Relaxed surfaces of La5RhS4 (I4/m)

Miller indices refer to the conventional cell with roughly a = 9.4 Å, c = 6.0 Å. A slab's termination, or an adsorbate's site, needn't be the most stable one. Unless it was free, the lattice is the bulk crystal's, which may come from another functional.

A (310) slab (15 La, 3 Rh and 12 S atoms), relaxed in RPBE:
30
Lattice="5.9758 0 0 2.9879 14.919 0 0 0 21.6826" pbc="T T F"
S 5.976 0.018 7.759
S 2.988 2.996 7.754
Rh 5.976 6.175 7.805
S 2.988 8.974 7.819
S 5.976 11.888 7.791
La 2.988 5.967 7.908
La 5.976 8.778 7.901
La 5.976 3.026 7.996
La 2.988 11.952 8.06
La 5.976 14.905 8.125
La 0 0 10.841
Rh 2.988 0 10.841
La 2.988 3.026 10.849
S 5.976 3.005 10.817
La 5.976 5.943 10.804
S 5.976 8.931 10.826
La 5.976 11.893 10.834
S 2.988 5.988 10.856
La 2.988 8.976 10.878
S 2.988 11.914 10.865
La 2.988 0.014 13.557
La 5.976 2.967 13.622
La 2.988 11.893 13.686
La 2.988 6.141 13.782
La 5.976 8.952 13.775
S 2.988 3.031 13.892
S 5.976 5.945 13.864
Rh 2.988 8.744 13.877
S 5.976 11.923 13.928
S 2.988 14.901 13.923

A (310) slab with N added as an adsorbate (15 La, 1 N, 3 Rh and 12 S atoms), relaxed in RPBE with the first 20 atoms held:
31
Lattice="5.9758 0 0 2.9879 14.919 0 0 0 21.6826" pbc="T T F"
S 5.976 0.018 6.509
S 2.988 2.996 6.504
S 5.976 11.888 6.541
Rh 5.976 6.175 6.555
S 2.988 8.974 6.569
La 5.976 3.026 6.746
La 2.988 5.967 6.658
La 5.976 8.778 6.651
La 2.988 11.952 6.81
La 5.976 14.905 6.875
La 0 0 9.591
Rh 2.988 0 9.591
La 2.988 3.026 9.599
S 5.976 3.005 9.567
La 5.976 5.943 9.554
S 2.988 5.988 9.606
S 5.976 8.931 9.576
La 2.988 8.976 9.628
S 2.988 11.914 9.615
La 5.976 11.893 9.584
N 2.988 9.389 11.944
La 5.976 14.885 12.287
La 5.976 2.939 12.364
La 5.976 8.86 12.467
La 2.988 11.616 12.455
S 5.976 5.88 12.572
La 2.988 6.011 12.584
S 2.988 2.93 12.672
S 5.976 11.81 12.659
S 2.988 14.89 12.66
Rh 2.988 8.328 13.636

A (310) slab with N added as an adsorbate (15 La, 1 N, 3 Rh and 12 S atoms), relaxed in RPBE with the first 20 atoms held:
31
Lattice="5.9758 0 0 2.9879 14.919 0 0 0 21.6826" pbc="T T F"
S 5.976 0.018 6.509
S 2.988 2.996 6.504
S 5.976 11.888 6.541
Rh 5.976 6.175 6.555
S 2.988 8.974 6.569
La 5.976 3.026 6.746
La 2.988 5.967 6.658
La 5.976 8.778 6.651
La 2.988 11.952 6.81
La 5.976 14.905 6.875
La 0 0 9.591
Rh 2.988 0 9.591
La 2.988 3.026 9.599
S 5.976 3.005 9.567
La 5.976 5.943 9.554
S 2.988 5.988 9.606
S 5.976 8.931 9.576
La 2.988 8.976 9.628
S 2.988 11.914 9.615
La 5.976 11.893 9.584
N 2.315 9.575 11.919
La 5.982 14.885 12.3
La 6.033 2.919 12.366
La 2.944 11.712 12.442
La 3.151 5.905 12.548
La 6.184 8.892 12.539
S 6.164 5.829 12.593
S 3.055 2.905 12.678
S 5.941 11.907 12.685
S 2.991 14.869 12.652
Rh 3.563 8.33 12.949

A (001) slab with N added as an adsorbate (15 La, 1 N, 3 Rh and 12 S atoms), relaxed in RPBE with the first 20 atoms held:
31
Lattice="9.4356 0 0 0 9.4356 0 0 0 21.6158" pbc="T T F"
S 6.583 0.915 6.492
S 0.915 2.853 6.492
Rh 4.718 4.718 6.547
S 8.52 6.583 6.492
S 2.853 8.52 6.492
La 3.78 1.942 6.698
La 7.494 3.78 6.698
La 1.942 5.656 6.698
La 5.656 7.494 6.698
La 0 0 6.81
Rh 0 0 9.558
La 6.599 0.935 9.558
S 3.785 1.877 9.558
La 0.935 2.836 9.558
S 7.559 3.785 9.558
La 4.718 4.718 9.558
S 1.877 5.65 9.558
La 8.501 6.599 9.558
S 5.65 7.559 9.558
La 2.836 8.501 9.558
La 9.374 0.04 12.311
La 3.79 1.936 12.469
La 7.563 3.804 12.453
Rh 4.954 4.265 12.477
S 2.743 8.672 12.538
S 0.939 2.841 12.609
La 1.994 5.746 12.554
La 5.518 7.504 12.556
S 6.614 0.907 12.663
S 8.459 6.638 12.652
N 4.105 5.901 13.228

A (001) slab with N added as an adsorbate (15 La, 1 N, 3 Rh and 12 S atoms), relaxed in RPBE with the first 20 atoms held:
31
Lattice="9.4356 0 0 0 9.4356 0 0 0 21.6158" pbc="T T F"
S 6.583 0.915 6.492
S 0.915 2.853 6.492
Rh 4.718 4.718 6.547
S 8.52 6.583 6.492
S 2.853 8.52 6.492
La 3.78 1.942 6.698
La 7.494 3.78 6.698
La 1.942 5.656 6.698
La 5.656 7.494 6.698
La 0 0 6.81
Rh 0 0 9.558
La 6.599 0.935 9.558
S 3.785 1.877 9.558
La 0.935 2.836 9.558
S 7.559 3.785 9.558
La 4.718 4.718 9.558
S 1.877 5.65 9.558
La 8.501 6.599 9.558
S 5.65 7.559 9.558
La 2.836 8.501 9.558
N 3.864 4.273 11.831
La 0.066 0.017 12.308
La 3.821 2.076 12.416
La 2.084 5.584 12.415
La 7.61 3.884 12.499
La 5.766 7.567 12.483
S 6.676 1.015 12.631
S 8.654 6.672 12.597
S 2.903 8.507 12.587
S 0.956 2.831 12.725
Rh 5.363 5.056 12.987

A (001) slab (15 La, 3 Rh and 12 S atoms), relaxed in RPBE with the first 20 atoms held:
30
Lattice="9.4356 0 0 0 9.4356 0 0 0 21.6158" pbc="T T F"
S 6.583 0.915 6.492
S 0.915 2.853 6.492
Rh 4.718 4.718 6.547
S 8.52 6.583 6.492
S 2.853 8.52 6.492
La 3.78 1.942 6.698
La 7.494 3.78 6.698
La 1.942 5.656 6.698
La 5.656 7.494 6.698
La 0 0 6.81
Rh 0 0 9.558
La 6.599 0.935 9.558
S 3.785 1.877 9.558
La 0.935 2.836 9.558
S 7.559 3.785 9.558
La 4.718 4.718 9.558
S 1.877 5.65 9.558
La 8.501 6.599 9.558
S 5.65 7.559 9.558
La 2.836 8.501 9.558
La 9.435 0.002 12.308
La 3.774 1.946 12.419
La 7.498 3.777 12.416
La 1.951 5.656 12.418
La 5.654 7.492 12.418
S 6.581 0.917 12.623
S 0.912 2.853 12.623
Rh 4.696 4.732 12.556
S 8.521 6.581 12.626
S 2.852 8.526 12.625
